Relaxed crystal structures

Mg3Al14O24 (P-3m1), relaxed in r2SCAN:
{"group": "P-3m1", "cell": {"a": 5.649, "c": 13.897}, "sites": [["Mg", "1a", 0, 0, 0], ["Mg", "2d", "1/3", "2/3", 0.5348], ["Al", "3e", 0.5, 0, 0], ["Al", "6i", 0.162, 0.838, 0.3293], ["Al", "1b", 0, 0, 0.5], ["Al", "2d", "1/3", "2/3", 0.1575], ["Al", "2d", "1/3", "2/3", 0.7945], ["O", "2c", 0, 0, 0.2646], ["O", "2d", "1/3", "2/3", 0.9204], ["O", "2d", "1/3", "2/3", 0.3938], ["O", "6i", 0.1836, 0.8164, 0.0728], ["O", "6i", 0.8491, 0.1509, 0.4128], ["O", "6i", 0.4905, 0.5095, 0.2482]]}

MgAl2O4 (I41/amd), relaxed in r2SCAN:
{"group": "I4_1/amd", "origin": 1, "cell": {"a": 5.723, "c": 23.976}, "sites": [["Mg", "4a", 0, 0, 0], ["Mg", "8c", 0, 0.25, 0.125], ["Al", "8e", 0, 0, 0.3329], ["Al", "16h", 0, 0.2555, 0.4567], ["O", "16h", 0, 0.2846, 0.0429], ["O", "16h", 0, 0.2443, 0.3777], ["O", "16h", 0, 0.2677, 0.7116]]}

MgAl2O4 (I41/amd), relaxed in r2SCAN:
{"group": "I4_1/amd", "origin": 1, "cell": {"a": 5.748, "c": 23.541}, "sites": [["Mg", "4a", 0, 0, 0], ["Mg", "8c", 0, 0.25, 0.125], ["Al", "8d", 0, 0.25, 0.625], ["Al", "16h", 0, 0.2604, 0.463], ["O", "16h", 0, 0.2856, 0.0426], ["O", "16h", 0, 0.2274, 0.3793], ["O", "16h", 0, 0.2822, 0.7081]]}

Mg13Al2O16 (R-3m), relaxed in r2SCAN:
{"group": "R-3m", "cell": {"a": 5.909, "c": 28.856}, "sites": [["Mg", "3a", 0, 0, 0], ["Mg", "9e", 0.5, 0, 0], ["Mg", "9d", 0.5, 0, 0.5], ["Mg", "18h", 0.4961, 0.5039, 0.2474], ["Al", "6c", 0, 0, 0.2493], ["O", "6c", 0, 0, 0.1251], ["O", "6c", 0, 0, 0.3751], ["O", "18h", 0.828, 0.172, 0.0422], ["O", "18h", 0.1823, 0.8177, 0.4536]]}

Mg13Al2O16 (C2/m), relaxed in r2SCAN:
{"group": "C2/m", "cell": {"a": 10.235, "b": 5.86, "c": 10.21, "beta": 109.79}, "sites": [["Mg", "2a", 0, 0, 0], ["Mg", "2d", 0, 0.5, 0.5], ["Mg", "2b", 0, 0.5, 0], ["Mg", "4e", 0.25, 0.25, 0], ["Mg", "4f", 0.25, 0.25, 0.5], ["Mg", "4i", 0.2498, 0, 0.2478], ["Mg", "8j", 0.0026, 0.243, 0.2583], ["Al", "4i", 0.7607, 0, 0.2615], ["O", "4i", 0.87, 0, 0.1303], ["O", "8j", 0.1283, 0.2595, 0.1267], ["O", "4i", 0.1327, 0, 0.3679], ["O", "4i", 0.3757, 0, 0.1237], ["O", "4i", 0.6305, 0, 0.3697], ["O", "8j", 0.8641, 0.2468, 0.3625]]}

Mg21Al2O24 (C2/m), relaxed in r2SCAN:
{"group": "C2/m", "cell": {"a": 10.259, "b": 5.89, "c": 14.458, "beta": 90.16}, "sites": [["Mg", "2a", 0, 0, 0], ["Mg", "4e", 0.25, 0.25, 0], ["Mg", "4i", 0.1659, 0, 0.1674], ["Mg", "8j", 0.4167, 0.2425, 0.1602], ["Mg", "4i", 0.3327, 0, 0.3319], ["Mg", "4i", 0.8335, 0, 0.3309], ["Mg", "8j", 0.0827, 0.2495, 0.332], ["Mg", "2c", 0, 0, 0.5], ["Mg", "2d", 0, 0.5, 0.5], ["Mg", "4f", 0.25, 0.25, 0.5], ["Al", "4i", 0.6596, 0, 0.1586], ["O", "4i", 0.3231, 0, 0.0879], ["O", "4i", 0.8264, 0, 0.0862], ["O", "8j", 0.5901, 0.247, 0.0914], ["O", "4i", 0.5071, 0, 0.2452], ["O", "4i", 0.9985, 0, 0.2506], ["O", "8j", 0.2464, 0.2619, 0.2473], ["O", "4i", 0.167, 0, 0.4157], ["O", "4i", 0.6661, 0, 0.4167], ["O", "8j", 0.4163, 0.2486, 0.4155]]}

Mg25Al2O28 (C2/m), relaxed in r2SCAN:
{"group": "C2/m", "cell": {"a": 10.265, "b": 5.898, "c": 17.237, "beta": 101.59}, "sites": [["Mg", "2a", 0, 0, 0], ["Mg", "4e", 0.25, 0.25, 0], ["Mg", "4i", 0.2136, 0, 0.1434], ["Mg", "8j", 0.4623, 0.2424, 0.1371], ["Mg", "4i", 0.4272, 0, 0.2841], ["Mg", "4i", 0.9277, 0, 0.2832], ["Mg", "8j", 0.1773, 0.2495, 0.2842], ["Mg", "4i", 0.1423, 0, 0.4279], ["Mg", "4i", 0.6426, 0, 0.4282], ["Mg", "8j", 0.3924, 0.2503, 0.428], ["Al", "4i", 0.7048, 0, 0.1357], ["O", "4i", 0.3481, 0, 0.0752], ["O", "4i", 0.8509, 0, 0.0738], ["O", "8j", 0.6161, 0.247, 0.0782], ["O", "4i", 0.577, 0, 0.2099], ["O", "4i", 0.0699, 0, 0.2145], ["O", "8j", 0.3168, 0.262, 0.2117], ["O", "4i", 0.2856, 0, 0.3558], ["O", "4i", 0.7849, 0, 0.3568], ["O", "8j", 0.5346, 0.2483, 0.3557], ["O", "2c", 0, 0, 0.5], ["O", "2d", 0, 0.5, 0.5], ["O", "4f", 0.25, 0.25, 0.5]]}

Mg25Al2O28 (C2/m), relaxed in HSEsol:
{"group": "C2/m", "cell": {"a": 10.194, "b": 5.857, "c": 17.114, "beta": 101.59}, "sites": [["Mg", "2a", 0, 0, 0], ["Mg", "4e", 0.25, 0.25, 0], ["Mg", "4i", 0.2135, 0, 0.1433], ["Mg", "8j", 0.4624, 0.2424, 0.137], ["Mg", "4i", 0.4272, 0, 0.2839], ["Mg", "4i", 0.9277, 0, 0.2832], ["Mg", "8j", 0.1773, 0.2495, 0.2842], ["Mg", "4i", 0.1423, 0, 0.4278], ["Mg", "4i", 0.6426, 0, 0.4282], ["Mg", "8j", 0.3924, 0.2503, 0.428], ["Al", "4i", 0.7054, 0, 0.1359], ["O", "4i", 0.3481, 0, 0.0752], ["O", "4i", 0.851, 0, 0.0739], ["O", "8j", 0.6162, 0.2469, 0.0782], ["O", "4i", 0.577, 0, 0.2099], ["O", "4i", 0.0699, 0, 0.2145], ["O", "8j", 0.3167, 0.2623, 0.2116], ["O", "4i", 0.2857, 0, 0.3557], ["O", "4i", 0.7849, 0, 0.3568], ["O", "8j", 0.5346, 0.2483, 0.3557], ["O", "2c", 0, 0, 0.5], ["O", "2d", 0, 0.5, 0.5], ["O", "4f", 0.25, 0.25, 0.5]]}

Mg25Al2O28 (R-3m), relaxed in r2SCAN:
{"group": "R-3m", "cell": {"a": 5.925, "c": 50.696}, "sites": [["Mg", "9e", 0.5, 0, 0], ["Mg", "18h", 0.504, 0.496, 0.2874], ["Mg", "6c", 0, 0, 0.4277], ["Mg", "18h", 0.5006, 0.4994, 0.4282], ["Mg", "6c", 0, 0, 0.1427], ["Mg", "18h", 0.5, 0.5, 0.1427], ["Al", "6c", 0, 0, 0.2863], ["O", "18h", 0.8176, 0.1824, 0.0264], ["O", "6c", 0, 0, 0.357], ["O", "6c", 0, 0, 0.0712], ["O", "18h", 0.5061, 0.4939, 0.0707], ["O", "6c", 0, 0, 0.2144], ["O", "18h", 0.4994, 0.5006, 0.2147], ["O", "3b", 0, 0, 0.5], ["O", "9d", 0.5, 0, 0.5]]}

Mg25Al2O28 (R-3m), relaxed in r2SCAN:
{"group": "R-3m", "cell": {"a": 5.918, "c": 51.493}, "sites": [["Mg", "3a", 0, 0, 0], ["Mg", "6c", 0, 0, 0.2801], ["Mg", "18h", 0.498, 0.502, 0.2865], ["Mg", "6c", 0, 0, 0.4289], ["Mg", "18h", 0.5021, 0.4979, 0.4293], ["Mg", "6c", 0, 0, 0.1433], ["Mg", "18h", 0.5001, 0.4999, 0.143], ["Al", "6c", 0, 0, 0.3264], ["O", "18h", 0.8239, 0.1761, 0.0243], ["O", "6c", 0, 0, 0.3597], ["O", "6c", 0, 0, 0.0708], ["O", "18h", 0.499, 0.501, 0.0727], ["O", "6c", 0, 0, 0.2139], ["O", "18h", 0.5006, 0.4994, 0.2139], ["O", "3b", 0, 0, 0.5], ["O", "9d", 0.5, 0, 0.5]]}
